Relaxed surfaces of Bi2Sb3As3O12 (P-1)

Miller indices refer to the conventional cell with roughly a = 4.9 Å, b = 12.8 Å, c = 10.8 Å, alpha = 87.5°, beta = 90.7°, gamma = 95.4°. A slab's termination, or an adsorbate's site, needn't be the most stable one. Unless it was free, the lattice is the bulk crystal's, which may come from another functional.

A (100) slab (18 As, 12 Bi, 72 O and 18 Sb atoms), relaxed in r2SCAN:
120
Lattice="10.8469 0 0 0.2851 12.8754 0 0 0 28.343" pbc="T T F"
Sb 10.085 8.293 7.333
As 4.744 8.249 7.477
As 2.01 11.143 7.48
As 7.44 11.051 7.489
O 0.918 7.32 7.728
O 3.488 12.09 7.737
O 6.215 7.274 7.754
O 8.909 12.012 7.766
O 8.078 9.667 8.435
O 2.653 9.817 8.489
O 9.007 7.213 8.608
O 3.672 7.335 8.63
O 5.355 9.5 8.563
O 10.808 9.571 8.61
O 6.479 11.949 8.729
O 1.043 12.063 8.703
Bi 6.587 1.478 9.061
Bi 1.126 1.596 9.109
Sb 3.828 4.953 9.089
Sb 9.322 4.845 9.217
Sb 7.261 7.93 9.317
Sb 1.874 8.058 9.286
Bi 4.521 11.326 9.434
Bi 9.993 11.371 9.479
O 5.795 3.398 9.714
O 4.652 0.887 9.837
O 10.086 0.882 9.926
O 3.077 3.173 9.941
O 0.314 3.428 9.919
O 7.497 5.554 9.858
O 2.154 5.694 9.931
O 8.493 3.094 9.971
O 4.915 5.552 10.637
O 2.178 0.985 10.849
O 10.208 5.609 10.841
O 7.577 0.906 10.852
As 6.395 4.575 10.911
As 3.713 1.882 10.999
As 9.086 1.833 11.067
Sb 1.099 4.686 11.269
Sb 10.024 7.759 12.159
As 2.062 10.692 12.344
As 4.767 7.841 12.44
As 7.462 10.57 12.448
O 0.918 6.823 12.558
O 8.98 11.478 12.639
O 3.582 11.577 12.584
O 6.238 6.855 12.734
O 2.667 9.362 13.367
O 8.992 6.745 13.504
O 3.643 6.885 13.488
O 10.853 9.007 13.497
O 8.088 9.253 13.481
O 1.081 11.591 13.547
O 5.368 9.018 13.64
O 6.502 11.53 13.623
Bi 6.586 1.075 13.975
Bi 1.082 1.155 13.98
Sb 3.851 4.502 14.04
Sb 1.838 7.639 14.146
Sb 9.303 4.344 14.197
Sb 7.289 7.481 14.303
Bi 10.059 10.828 14.364
Bi 4.555 10.907 14.368
O 4.639 0.453 14.72
O 5.773 2.965 14.704
O 10.059 0.392 14.796
O 0.287 2.976 14.847
O 2.149 5.238 14.839
O 3.052 2.729 14.862
O 7.498 5.098 14.855
O 8.474 2.621 14.976
O 4.902 5.128 15.609
O 2.161 0.505 15.704
O 7.559 0.405 15.759
O 10.223 5.16 15.785
As 3.679 1.413 15.895
As 6.374 4.142 15.903
As 9.079 1.291 15.999
Sb 1.117 4.224 16.184
Sb 10.042 7.297 17.074
As 7.428 10.101 17.344
As 2.055 10.15 17.276
As 4.746 7.408 17.432
O 0.933 6.374 17.502
O 8.963 10.997 17.494
O 3.564 11.077 17.491
O 6.226 6.431 17.706
O 8.987 6.289 18.412
O 10.827 8.555 18.424
O 8.064 8.81 18.402
O 2.648 8.889 18.372
O 1.055 11.1 18.417
O 3.644 6.429 18.485
O 6.489 11.096 18.506
O 5.346 8.585 18.629
Bi 1.148 0.612 18.864
Bi 6.62 0.656 18.909
Sb 3.879 4.053 19.026
Sb 9.267 3.925 19.057
Sb 1.819 7.138 19.126
Bi 10.015 10.387 19.234
Sb 7.312 7.03 19.254
Bi 4.554 10.505 19.282
O 4.662 0.034 19.615
O 10.383 12.796 19.64
O 0.333 2.412 19.733
O 7.468 4.648 19.713
O 2.134 4.77 19.735
O 5.785 2.482 19.78
O 8.488 2.166 19.854
O 3.063 2.316 19.908
O 4.926 4.709 20.589
O 10.223 4.663 20.615
O 2.517 12.846 20.577
O 7.938 12.768 20.606
As 9.131 0.84 20.863
As 3.7 0.932 20.854
As 6.397 3.734 20.866
Sb 1.055 3.69 21.01

A (1-10) slab (18 As, 12 Bi, 72 O and 18 Sb atoms), relaxed in r2SCAN:
120
Lattice="10.8469 0 0 0.2895 13.365 0 0 0 27.7836" pbc="T T F"
Sb 3.81 4.421 7.373
Sb 9.305 4.333 7.516
O 7.508 5.233 7.805
O 2.176 5.466 7.778
As 2.024 11.024 8.011
O 3.498 11.997 7.982
O 8.895 11.931 8.114
As 7.438 10.92 8.204
Bi 6.517 1.177 8.433
O 5.739 3.228 8.395
Bi 1.013 1.356 8.482
O 8.502 2.849 8.639
O 3.051 2.984 8.574
O 0.243 3.406 8.558
O 4.882 5.548 8.595
O 10.144 5.729 8.683
O 1.019 12.26 8.865
Sb 9.956 8.142 8.95
O 6.427 12.205 8.974
As 6.414 4.754 9.111
As 4.77 8.291 9.189
O 4.615 0.906 9.436
Sb 1.092 5.133 9.371
O 2.648 10.102 9.418
O 10.09 0.918 9.639
O 8.08 10.052 9.631
O 0.897 7.444 9.656
O 10.837 9.8 9.697
O 5.35 9.86 9.823
O 6.233 7.526 9.897
Bi 10.028 11.8 9.918
Bi 4.486 11.854 9.874
As 3.665 2.251 10.109
As 9 2.19 10.236
O 7.496 1.256 10.312
O 2.118 1.393 10.286
O 3.612 7.861 10.524
O 8.982 7.76 10.626
Sb 1.811 8.837 10.8
Sb 7.273 8.736 11.078
Sb 3.831 5.911 11.987
Sb 9.295 5.818 12.221
O 2.125 6.889 12.44
O 7.49 6.77 12.523
O 3.301 0.061 12.688
As 2.072 12.505 12.766
O 8.985 13.345 12.772
As 7.468 12.419 12.917
Bi 6.589 2.743 13.188
Bi 1.084 2.835 13.17
O 5.754 4.753 13.214
O 4.887 7.096 13.19
O 3.034 4.587 13.436
O 0.265 4.829 13.365
O 10.201 7.196 13.368
O 0.8 0.39 13.591
O 8.454 4.539 13.603
O 6.217 0.363 13.687
Sb 10.033 9.636 13.695
As 6.357 6.303 13.857
As 4.788 9.844 13.927
O 4.639 2.42 14.096
Sb 1.112 6.511 14.089
O 10.056 2.393 14.193
O 2.691 11.608 14.18
O 8.111 11.56 14.347
O 0.944 8.951 14.415
O 10.88 11.318 14.419
Bi 4.267 0.04 14.595
O 6.258 9.052 14.594
O 5.391 11.394 14.57
Bi 10.061 13.312 14.614
As 3.677 3.728 14.867
O 2.161 2.802 15.012
As 9.073 3.642 15.017
O 7.555 2.722 15.096
O 9.02 9.258 15.344
O 3.656 9.378 15.261
Sb 1.851 10.329 15.562
Sb 7.314 10.236 15.797
Sb 3.873 7.412 16.706
Sb 9.334 7.311 16.984
O 2.163 8.388 17.158
O 7.533 8.286 17.259
As 1.855 0.592 17.548
O 8.738 1.39 17.498
O 3.359 1.526 17.472
As 7.191 0.532 17.675
Bi 1.117 4.347 17.866
Bi 6.659 4.294 17.91
O 4.912 8.621 17.887
O 5.795 6.288 17.961
O 0.766 1.864 18.145
O 0.308 6.347 18.086
O 10.249 8.703 18.127
O 3.065 6.095 18.152
O 6.241 1.876 18.348
O 8.497 6.045 18.365
Sb 10.053 11.015 18.413
As 6.376 7.856 18.594
As 4.731 11.393 18.673
O 4.718 3.943 18.81
Sb 1.189 8.006 18.834
O 10.126 3.887 18.919
O 1.001 10.419 19.1
O 2.643 13.298 19.145
O 6.264 10.6 19.189
O 10.902 12.742 19.225
O 8.094 13.163 19.209
Bi 9.843 1.427 19.302
Bi 4.339 1.606 19.351
O 5.406 12.919 19.389
As 3.708 5.228 19.58
O 2.25 4.216 19.669
O 7.648 4.15 19.801
As 9.121 5.124 19.773
O 8.97 10.682 20.005
O 3.637 10.915 19.979
Sb 1.84 11.815 20.268
Sb 7.335 11.727 20.41

A (1-11) slab (18 As, 12 Bi, 72 O and 18 Sb atoms), relaxed in r2SCAN:
120
Lattice="11.9121 0 0 -1.2974 13.305 0 0 0 27.9866" pbc="T T F"
As 3.579 8.542 7.088
As 5.207 11.197 7.138
Bi 7.075 1.138 7.258
O 3.646 10.34 7.371
Sb 9.016 5.406 7.501
O 4.56 12.781 7.591
O 2.061 8.317 7.912
O 8.723 0.149 7.962
O 7.709 4.042 8.104
O 4.701 8.088 8.402
O 8.77 6.923 8.707
O 5.934 10.707 8.697
O 10.368 4.878 8.785
Sb 1.56 6.664 8.981
Sb 7.971 9.634 8.975
O -0.22 7.475 9.117
O 6.583 1.915 9.159
As -1.009 12.622 9.437
Bi 11.195 2.983 9.629
As 7.498 3.312 9.747
O 1.608 0.343 9.992
O 10.908 0.458 10.007
O 9.053 2.498 9.954
Sb 4.807 9.254 10.006
O 8.391 11.224 10.042
Bi 7.555 13.226 10.042
Sb 10.18 6.876 10.156
O 6.731 8.841 10.292
O 9.543 8.895 10.315
O 0.494 4.762 10.489
O 2.202 7.537 10.651
O -0.916 11.607 10.904
O 3.272 5.204 10.991
O 4.798 7.464 11.258
As 1.297 10.194 11.55
Bi 4.091 3.295 11.552
O 2.004 2.797 11.738
As 3.813 12.974 11.721
O 11.257 2.958 11.781
Sb 6.703 6.708 11.767
Sb 9.857 10.2 11.831
As 3.217 6.715 11.867
Bi 1.715 0.379 12.118
O 3.818 0.87 12.053
As 0.724 4.056 12.078
O 6.466 0.742 12.164
O -0.214 9.436 12.239
O 1.315 11.703 12.505
O 5.504 5.306 12.618
O 2.448 9.482 12.749
O 6.807 8.106 13.193
O 3.912 12.156 13.317
O 9.744 8.191 13.401
O 7.976 5.878 13.47
Sb 6.136 10.508 13.464
O 4.2 3.449 13.679
Bi 8.975 3.934 13.705
Sb -0.306 7.403 13.7
As 10.122 0.324 13.792
O 6.882 3.311 13.894
O 8.785 1.484 14.093
As 5.545 4.471 14.195
Bi 6.692 0.861 14.282
O 11.467 1.346 14.307
Sb 2.763 10.697 14.286
Sb 8.234 7.592 14.522
O 6.393 12.222 14.516
O 4.625 9.909 14.586
O 10.458 5.944 14.669
O 7.563 9.994 14.793
O 0.01 8.618 15.238
O 8.866 12.794 15.368
O 1.143 6.397 15.481
O 2.671 8.664 15.748
O 9.201 4.053 15.822
As 3.031 0.739 15.909
O -0.063 3.925 15.933
Bi 2.04 4.416 15.868
As -0.76 11.385 16.12
O 4.41 1.837 16.205
O 1.751 1.998 16.249
Sb 4.513 7.899 16.156
Sb 7.667 11.392 16.22
As 10.556 5.126 16.266
Bi 11.576 1.5 16.435
As 1.161 7.906 16.437
O 9.572 10.636 16.728
O -0.814 12.896 16.996
O 3.374 6.493 17.083
O 0.256 10.563 17.335
O 3.261 0.033 17.498
O 4.827 9.205 17.671
O 7.639 9.259 17.695
Sb 4.19 11.224 17.831
Bi 6.815 4.874 17.945
O 5.979 6.876 17.945
O 6.615 2.297 18.033
O 4.759 4.337 17.98
O 2.147 4.452 17.995
Sb 9.563 8.846 17.98
As 8.169 1.483 18.24
Bi 4.472 1.812 18.357
As 3.467 5.478 18.549
O 9.085 2.88 18.828
O 2.677 10.625 18.869
Sb 6.399 8.466 19.011
Sb 0.898 11.436 19.006
O 4.001 13.221 19.201
O 8.436 7.393 19.29
O 5.6 11.177 19.279
O 9.669 10.011 19.584
O 7.958 0.753 19.882
O 6.944 4.646 20.025
O 0.397 9.783 20.074
O 9.81 5.318 20.395
Sb 5.354 12.693 20.486
O 10.724 7.76 20.616
Bi 8.592 3.657 20.728
As 9.163 6.903 20.848
As 10.791 9.558 20.899

A (010) slab (6 As, 4 Bi, 24 O and 6 Sb atoms), relaxed in r2SCAN:
40
Lattice="4.9335 0 0 0.0097 10.8469 0 0 0 25.9255" pbc="T T F"
O 3.994 8.81 7.286
O 3.944 3.554 7.409
O 3.028 0.817 7.521
O 3.009 6.109 7.6
Sb 4.679 1.797 7.983
Sb 4.699 7.102 7.981
Sb 2.836 9.92 8.405
As 2.941 4.559 8.472
O 4.189 5.157 9.598
O 4.224 10.599 9.603
O 4.294 7.815 9.842
O 4.373 2.393 9.897
As 3.215 1.794 11.146
As 3.194 7.207 11.148
Bi 0.22 4.352 11.379
Bi 0.213 9.78 11.376
O 3.422 3.315 12.044
O 3.406 8.74 12.019
O 4.333 0.808 12.131
O 4.347 6.242 12.113
O 0.596 4.604 13.812
O 0.61 10.039 13.794
O 1.537 2.107 13.906
O 1.521 7.532 13.881
Bi 4.73 1.067 14.55
Bi 4.724 6.495 14.547
As 1.749 3.639 14.778
As 1.728 9.053 14.779
O 0.57 8.453 16.029
O 0.649 3.032 16.084
O 0.719 0.248 16.322
O 0.754 5.69 16.327
Sb 2.107 0.927 17.52
As 2.002 6.287 17.453
Sb 0.244 3.745 17.945
Sb 0.265 9.05 17.943
O 1.934 4.738 18.326
O 1.915 10.03 18.405
O 0.999 7.293 18.517
O 0.949 2.036 18.639

A (110) slab (18 As, 12 Bi, 72 O and 18 Sb atoms), relaxed in r2SCAN:
120
Lattice="10.8469 0 0 0.2807 14.1988 0 0 0 30.4215" pbc="T T F"
O 1.072 9.627 7.185
O 6.342 9.689 7.207
Sb 10.181 10.551 7.2
As 4.79 10.551 7.385
O 9.061 9.16 8.022
O 3.791 9.251 8.099
As 2.043 13.104 8.492
As 7.452 13.105 8.468
Sb 2.018 9.626 8.907
Sb 7.359 9.619 8.907
O 5.403 11.286 8.903
O 10.843 11.307 8.886
O 8.079 11.509 9.04
O 8.927 13.9 9.041
O 3.512 13.911 9.063
O 2.645 11.535 9.154
O 1.035 13.638 9.883
O 6.472 13.589 9.895
Bi 4.579 12.648 10.39
Bi 10.02 12.642 10.365
Bi 1.114 1.519 11.133
Bi 6.594 1.468 11.085
O 4.657 0.642 11.599
O 10.085 0.574 11.653
Sb 10.107 8.421 11.847
O 6.22 7.334 11.89
O 0.924 7.353 11.88
As 4.752 8.346 11.987
Sb 3.865 4.664 12.317
O 5.794 3.024 12.396
Sb 9.329 4.524 12.391
O 7.574 0.278 12.545
O 8.499 2.629 12.522
O 3.079 2.729 12.531
O 0.32 2.978 12.534
O 2.176 0.356 12.554
O 9.009 6.976 12.644
O 3.687 7.073 12.713
As 2.023 10.986 12.946
As 7.448 10.95 12.924
As 3.707 1.133 13.034
As 9.096 1.045 13.07
O 7.509 4.986 13.263
O 2.172 5.095 13.347
O 8.077 9.336 13.373
O 8.963 11.731 13.433
O 3.532 11.795 13.444
O 5.372 9.123 13.45
O 10.822 9.169 13.494
O 2.667 9.419 13.473
Sb 7.275 7.383 13.58
Sb 1.891 7.473 13.595
As 6.402 3.714 13.924
O 4.925 4.73 13.996
Sb 1.108 3.674 14.233
O 10.233 4.711 14.166
O 6.504 11.421 14.382
O 1.072 11.465 14.398
Bi 4.555 10.573 14.866
Bi 9.989 10.576 14.903
Bi 1.428 13.583 15.518
Bi 6.862 13.587 15.556
O 4.913 12.739 16.04
O 10.345 12.694 16.023
Sb 10.028 6.287 16.189
O 0.904 5.25 16.256
O 6.211 5.231 16.426
As 4.734 6.247 16.498
Sb 9.245 2.488 16.827
Sb 3.861 2.578 16.842
O 8.469 0.542 16.949
O 0.315 0.792 16.928
O 3.06 0.625 17.048
O 5.765 0.838 16.971
O 2.454 12.428 16.989
O 7.885 12.365 16.977
O 8.964 4.867 17.075
O 3.627 4.975 17.158
As 7.429 8.828 17.387
As 2.04 8.916 17.352
As 3.969 13.21 17.498
As 9.394 13.174 17.475
O 7.449 2.888 17.708
O 2.128 2.985 17.778
O 10.817 6.983 17.888
O 8.058 7.232 17.891
O 2.637 7.332 17.899
O 8.961 9.605 17.867
O 3.562 9.683 17.876
Sb 1.807 5.437 18.03
O 5.343 6.937 18.026
Sb 7.271 5.297 18.105
As 6.384 1.615 18.434
O 4.917 2.627 18.532
O 10.213 2.608 18.542
Sb 1.03 1.54 18.574
O 6.479 9.319 18.822
O 1.052 9.388 18.768
Bi 10.023 8.442 19.289
Bi 4.542 8.493 19.337
Bi 6.838 11.512 20.031
Bi 1.397 11.518 20.057
O 10.382 10.522 20.539
O 4.945 10.571 20.527
O 8.772 12.625 21.267
O 7.905 10.249 21.359
O 2.49 10.26 21.381
O 3.339 12.651 21.382
Sb 3.777 0.342 21.515
Sb 9.118 0.335 21.515
O 0.574 12.853 21.535
O 6.014 12.874 21.518
As 9.374 11.056 21.93
As 3.965 11.055 21.953
O 7.345 0.71 22.322
O 2.076 0.801 22.399
As 6.627 13.609 23.036
O 4.794 0.272 23.214
O 10.064 0.334 23.236
Sb 1.236 13.609 23.221

A (011) slab (12 As, 8 Bi, 48 O and 12 Sb atoms), relaxed in r2SCAN with the first 52 atoms held:
80
Lattice="4.9335 0 0 1.1742 16.6117 0 0 0 35.0435" pbc="T T F"
O 4.772 3.057 12.23
O 2.269 4.881 12.297
O 4.517 0.552 13.127
Sb 2.761 6.671 13.086
As 2.73 10.503 13.253
O 1.641 11.931 13.32
O 5.631 14.396 13.351
As 4.543 15.824 13.418
O 1.581 9.163 13.544
Sb 3.337 3.045 13.585
O 3.829 4.835 14.374
O 1.326 6.659 14.441
O 4.556 2.51 15.099
Sb 0.6 8.371 15.232
Bi 5.781 12.738 15.179
O 4.647 16.091 15.174
O 2.69 13.749 15.603
Bi 0.32 0.546 15.684
Sb 0.401 4.664 15.693
O 1.401 10.719 15.785
O 2.1 8.443 16.535
O 4.758 6.442 16.566
As 2.485 10.114 17.071
As 2.849 14.023 17.349
O 4.396 3.926 17.376
O 1.735 15.42 17.474
O 4.373 1.192 17.57
As 3.259 2.589 17.695
O 1.711 12.685 17.667
As 3.622 6.498 17.973
O 4.008 8.169 18.508
O 1.349 10.17 18.477
O 4.707 5.893 19.258
O 3.418 2.863 19.441
Sb 5.706 11.947 19.35
Bi 5.788 16.065 19.36
Sb 5.508 8.241 19.811
O 1.46 0.521 19.87
Bi 0.327 3.874 19.864
O 1.552 14.101 19.944
O 4.782 9.953 20.603
O 2.279 11.777 20.669
O 4.527 7.448 21.499
Sb 2.771 13.567 21.459
As 1.565 0.787 21.625
O 0.476 2.216 21.692
O 4.467 4.68 21.724
As 3.378 6.108 21.791
O 1.591 16.059 21.917
Sb 3.346 9.941 21.958
O 3.839 11.73 22.747
O 1.336 13.555 22.813
As 3.103 7.003 8.511
O 1.335 6.986 8.867
O 3.345 8.488 9.476
As 4.899 15.712 9.716
O 3.355 5.76 9.798
Bi 1.45 8.942 10.348
O 1.641 15.486 10.347
Sb 1.479 5.366 10.44
O 3.542 0.679 10.573
O 4.341 14.374 10.815
Sb 0.326 1.333 11.417
O 1.409 7.13 11.528
O 2.714 10.324 11.51
Bi 1.363 13.618 11.455
O 3.393 6.288 23.533
O 4.699 9.482 23.516
Bi 4.745 2.994 23.589
Sb 5.782 15.279 23.626
O 1.767 2.237 24.228
O 2.566 15.932 24.471
Sb 4.629 11.246 24.604
O 4.467 1.126 24.696
Bi 4.658 7.67 24.696
O 2.752 10.852 25.245
As 1.209 0.899 25.327
O 2.763 8.124 25.568
O 4.773 9.625 26.177
As 3.004 9.609 26.532

A (011) slab (18 As, 12 Bi, 72 O and 18 Sb atoms), relaxed in r2SCAN with the first 52 atoms held:
120
Lattice="4.9335 0 0 1.1742 16.6117 0 0 0 43.4162" pbc="T T F"
O 2.1 8.443 16.535
O 4.758 6.442 16.566
As 2.485 10.114 17.071
As 2.849 14.023 17.349
O 4.396 3.926 17.376
O 1.735 15.42 17.474
O 4.373 1.192 17.57
As 3.259 2.589 17.695
O 1.711 12.685 17.667
As 3.622 6.498 17.973
O 4.008 8.169 18.508
O 1.349 10.17 18.477
O 4.707 5.893 19.258
O 3.418 2.863 19.441
Sb 5.706 11.947 19.35
Bi 5.788 16.065 19.36
Sb 5.508 8.241 19.811
O 1.46 0.521 19.87
Bi 0.327 3.874 19.864
O 1.552 14.101 19.944
O 4.782 9.953 20.603
O 2.279 11.777 20.669
O 4.527 7.448 21.499
Sb 2.771 13.567 21.459
As 1.565 0.787 21.625
O 0.476 2.216 21.692
O 4.467 4.68 21.724
As 3.378 6.108 21.791
O 1.591 16.059 21.917
Sb 3.346 9.941 21.958
O 3.839 11.73 22.747
O 1.336 13.555 22.813
O 3.483 6.375 23.547
O 4.566 9.406 23.472
Bi 4.616 3.022 23.552
Sb 5.543 15.266 23.605
O 1.525 4.033 23.975
Bi 5.263 7.442 24.057
Sb 5.344 11.56 24.066
O 0.237 1.003 24.158
O 4.768 13.338 24.939
O 2.109 15.338 24.908
As 1.321 0.398 25.443
As 1.684 4.307 25.722
O 4.406 10.822 25.749
O 0.57 5.704 25.846
O 4.383 8.088 25.942
O 0.547 2.97 26.04
As 3.268 9.485 26.067
As 3.632 13.394 26.345
O 0.185 0.454 26.85
O 4.018 15.065 26.881
As 3.178 6.915 8.553
O 1.403 6.893 8.906
O 3.413 8.418 9.486
As 4.222 15.487 9.821
O 3.422 5.695 9.864
O 5.979 15.269 10.201
Bi 1.533 8.884 10.38
Sb 1.532 5.344 10.49
O 2.963 0.397 10.792
O 3.795 14.148 10.95
Sb 4.767 1.182 11.258
Bi 0.989 13.454 11.379
O 2.794 10.257 11.535
O 1.502 7.09 11.572
O 4.147 2.859 12.053
O 2.289 4.879 12.411
O 4.681 0.284 13.033
Sb 2.83 6.625 13.225
As 2.745 10.493 13.265
O 1.568 11.874 13.3
O 5.544 14.312 13.269
O 1.692 9.076 13.548
As 4.508 15.784 13.509
Sb 3.023 3.144 13.634
O 3.749 4.871 14.433
O 1.329 6.634 14.489
O 4.421 2.479 15.004
Sb 0.635 8.423 15.184
Bi 5.791 12.713 15.175
O 4.813 16.017 15.224
O 2.703 13.736 15.597
Bi 0.363 0.64 15.69
Sb 0.371 4.691 15.687
O 1.371 10.698 15.793
O 4.747 12.809 27.623
Sb 4.572 2.205 27.73
Bi 4.58 6.256 27.726
O 3.415 9.771 27.819
O 1.305 7.491 28.192
Bi 5.26 10.795 28.242
Sb 5.483 15.084 28.232
O 0.522 4.417 28.412
O 3.614 0.262 28.927
O 1.194 2.025 28.983
Sb 1.92 3.752 29.782
As 1.609 7.724 29.907
O 4.425 14.432 29.868
O 5.507 9.195 30.147
O 4.549 11.634 30.116
Sb 2.114 0.271 30.192
As 3.373 13.014 30.151
O 5.196 6.612 30.383
O 2.655 2.017 31.006
O 0.796 4.036 31.363
O 4.615 16.418 31.844
O 3.323 13.25 31.881
Bi 5.129 10.054 32.037
Sb 5.11 5.714 32.158
O 2.322 9.36 32.466
O 1.98 6.499 32.624
Sb 3.411 1.552 32.926
Bi 4.584 14.623 33.037
O 5.072 8.239 33.215
O 1.521 1.201 33.552
As 1.896 8.021 33.595
O 2.705 15.09 33.93
O 3.54 0.003 34.511
As 2.939 16.592 34.863

A (1-20) slab (18 As, 12 Bi, 72 O and 18 Sb atoms), relaxed in r2SCAN:
120
Lattice="10.8469 0 0 0.2939 15.4967 0 0 0 29.0743" pbc="T T F"
O 2.196 7.431 7.235
Sb 3.893 6.425 7.297
Sb 9.259 6.384 7.287
O 7.468 7.258 7.266
O 4.932 7.95 8.019
O 10.176 7.979 7.981
As 6.473 7.397 8.738
O 0.356 5.719 8.763
O 5.803 5.733 8.8
Sb 1.058 7.554 8.829
O 8.578 5.374 8.907
O 3.134 5.558 8.965
Bi 1.173 3.796 9.394
Bi 6.596 3.77 9.405
O 3.262 1.218 9.794
O 8.653 1.167 9.905
As 1.805 0.266 10.121
As 7.187 0.254 10.32
O 4.703 3.846 10.454
O 10.168 3.829 10.502
O 0.794 1.702 10.559
As 3.744 5.329 10.649
As 9.167 5.292 10.603
O 6.21 1.74 10.68
O 2.211 4.538 11.089
O 7.649 4.497 11.091
Sb 3.836 9.337 11.391
O 2.191 10.444 11.478
Bi 4.262 1.66 11.636
Sb 9.294 9.301 11.562
O 7.516 10.275 11.606
Bi 9.771 1.6 11.669
O 2.708 15.337 11.743
Sb 9.997 13.33 11.84
O 8.129 15.367 11.94
As 4.809 13.551 12.022
O 10.878 15.139 12.072
O 5.396 15.239 12.172
O 4.884 10.78 12.26
O 10.164 10.959 12.29
O 5.753 8.507 12.728
O 0.936 12.871 12.718
O 0.258 8.685 12.808
O 6.274 13.024 12.915
O 3.065 8.3 12.955
As 6.418 10.18 12.986
O 8.508 8.224 13.089
Sb 1.114 10.564 13.103
Bi 1.022 6.712 13.336
Bi 6.543 6.572 13.355
O 3.657 13.517 13.435
Sb 1.851 14.522 13.43
O 9.027 13.456 13.559
Sb 7.315 14.512 13.718
O 3.346 3.888 13.917
O 8.729 3.8 14.007
As 1.833 3.052 14.276
As 7.197 3.018 14.436
O 4.639 6.584 14.416
O 0.777 4.468 14.497
O 10.088 6.614 14.578
As 3.667 8.063 14.638
O 6.226 4.498 14.658
As 9.031 8.03 14.798
O 2.136 7.282 15.068
O 7.519 7.194 15.158
Sb 3.844 12.067 15.356
O 2.132 13.123 15.515
Sb 9.307 12.057 15.644
O 7.501 13.062 15.639
Bi 9.843 4.369 15.738
Bi 4.322 4.51 15.72
Sb 9.751 0.518 15.971
O 2.357 2.858 15.986
As 4.447 0.902 16.088
O 7.8 2.782 16.119
O 4.884 13.554 16.159
O 10.607 2.397 16.266
O 5.111 2.575 16.346
O 10.222 13.707 16.356
O 0.701 0.123 16.785
O 5.98 0.302 16.814
O 5.763 11.34 16.902
O 0.281 11.439 17.002
O 3.03 11.211 17.134
As 6.35 13.028 17.052
Sb 1.162 13.248 17.234
O 8.45 11.241 17.331
Bi 6.602 9.422 17.438
Bi 1.094 9.482 17.405
O 3.348 0.807 17.468
Sb 1.57 1.781 17.513
O 8.674 0.638 17.596
Sb 7.029 1.745 17.684
O 8.654 6.543 17.985
O 3.215 6.585 17.983
As 7.121 5.753 18.426
O 4.654 9.342 18.395
As 1.698 5.79 18.471
O 10.07 9.38 18.515
O 6.162 7.236 18.62
O 0.697 7.253 18.573
As 3.678 10.828 18.754
As 9.059 10.816 18.953
O 2.211 9.915 19.169
O 7.602 9.864 19.28
Bi 4.269 7.312 19.67
Bi 9.692 7.286 19.681
O 7.731 5.524 20.109
Sb 9.806 3.528 20.246
O 2.286 5.708 20.167
As 4.392 3.685 20.337
O 5.061 5.349 20.275
O 10.508 5.362 20.312
O 0.689 3.103 21.093
O 5.932 3.132 21.055
O 8.668 3.65 21.839
O 3.397 3.824 21.808
Sb 1.605 4.698 21.787
Sb 6.972 4.657 21.777

A (01-2) slab (18 As, 12 Bi, 72 O and 18 Sb atoms), relaxed in r2SCAN with the first 52 atoms held:
120
Lattice="4.9335 0 0 -2.6144 28.0726 0 0 0 29.0195" pbc="T T F"
Sb 3.337 4.882 11.682
O 4.373 0.489 11.804
O 0.688 14.573 11.826
O 0.928 17.32 11.81
As -0.156 18.741 11.777
O 4.556 3.288 11.881
O 1.702 9.947 12.222
Sb 1.754 22.029 12.229
O -2.198 23.893 12.184
O -1.154 26.204 12.23
Sb 0.763 8.111 12.314
O 2.68 12.269 12.252
O 2.269 6.855 12.75
O -1.679 20.895 12.875
As 3.259 1.001 13.11
As -0.401 15.15 13.134
As 2.839 10.829 13.277
As -1.049 24.752 13.253
O 0.229 19.008 13.511
O 3.829 4.975 13.636
Sb 0.401 3.719 14.073
O 0.804 27.634 14.135
O 4.396 1.884 14.164
O -0.296 13.698 14.156
O 0.748 16.01 14.202
Sb 1.729 17.874 14.158
O 1.542 8.542 14.506
O 1.725 11.341 14.583
As -1.294 21.162 14.61
O 2.556 22.583 14.577
O -2.138 25.33 14.561
Sb 2.761 6.948 14.704
Bi -2.288 27.707 15.228
O 1.326 5.73 15.298
Bi 1.484 13.719 15.339
O 2.504 19.929 15.288
Bi 0.845 9.942 16.002
O 1.003 17.93 16.043
O -0.175 3.731 16.053
Bi 2.002 24.026 16.113
Sb -0.432 16.712 16.637
As 3.622 2.498 16.731
O 4.707 1.078 16.764
O 0.604 12.319 16.758
O 0.787 15.119 16.835
O 1.852 26.403 16.78
O 1.581 7.651 17.139
Sb 0.6 5.787 17.183
O 2.625 9.962 17.185
O 2.866 21.777 17.177
O -1.089 24.099 17.206
Sb 1.928 19.941 17.268
O 1.505 12.438 7.304
O -2.261 26.625 7.263
Sb 2.02 24.751 7.579
Sb 0.84 10.597 7.744
O 0.62 1.44 7.832
O 1.78 15.349 7.762
As 4.076 2.606 7.927
As 0.301 16.52 7.879
O -1.33 23.63 8.046
As 2.507 13.674 8.073
As -1.264 27.825 8.09
O 2.473 9.523 8.269
O 1.122 17.905 8.674
O -0.079 3.995 8.762
O 3.553 7.141 8.825
O -0.11 21.096 8.756
Sb 0.338 6.164 9.086
Sb 1.53 20.057 9.096
O -0.195 15.826 9.421
O 1.529 24.963 9.414
O 3.544 1.891 9.45
O 0.331 10.948 9.537
As 2.989 8.634 9.707
Sb -0.737 22.75 9.69
O 1.932 13.531 9.763
O -1.851 27.6 9.766
O 1.395 7.933 10.285
O 2.464 21.872 10.29
Bi 1.723 15.87 10.416
Bi 0.487 1.882 10.501
O -0.081 5.938 11.015
O 1.047 19.861 11.044
Bi 1.907 26.304 11.103
Bi 0.771 12.301 11.179
As -0.672 12.548 18.007
O 2.155 5.089 18.122
O -1.451 19.136 18.08
As -0.767 22.615 18.059
As 0.654 26.55 18.116
As 2.71 8.534 18.185
O 3.962 2.912 18.442
O -0.005 16.932 18.567
O -0.321 11.128 19.001
O 1.179 25.113 19.034
O 0.163 13.679 19.139
O 1.451 27.743 19.18
Sb 1.594 15.984 19.326
Sb 0.61 2.183 19.4
O 1.502 9.031 19.363
O -1.65 22.965 19.53
As 2.384 4.932 19.942
Sb -1.173 18.73 20.078
O 0.921 3.984 20.238
O 2.117 17.7 20.197
O 1.867 6.533 20.533
Bi 0.174 7.88 20.543
Bi 1.647 21.96 20.474
Bi 1.168 11.233 20.567
Bi -2.249 25.24 20.613
As -0.581 14.101 20.793
O 3.015 20.429 20.816
Sb 3.33 0.105 21.006
O 4.57 1.611 21.007
O 0.596 15.411 20.958
O 0.315 9.634 21.634
O 0.065 12.726 21.644
O 1.854 23.643 21.67
O 1.68 26.703 21.781
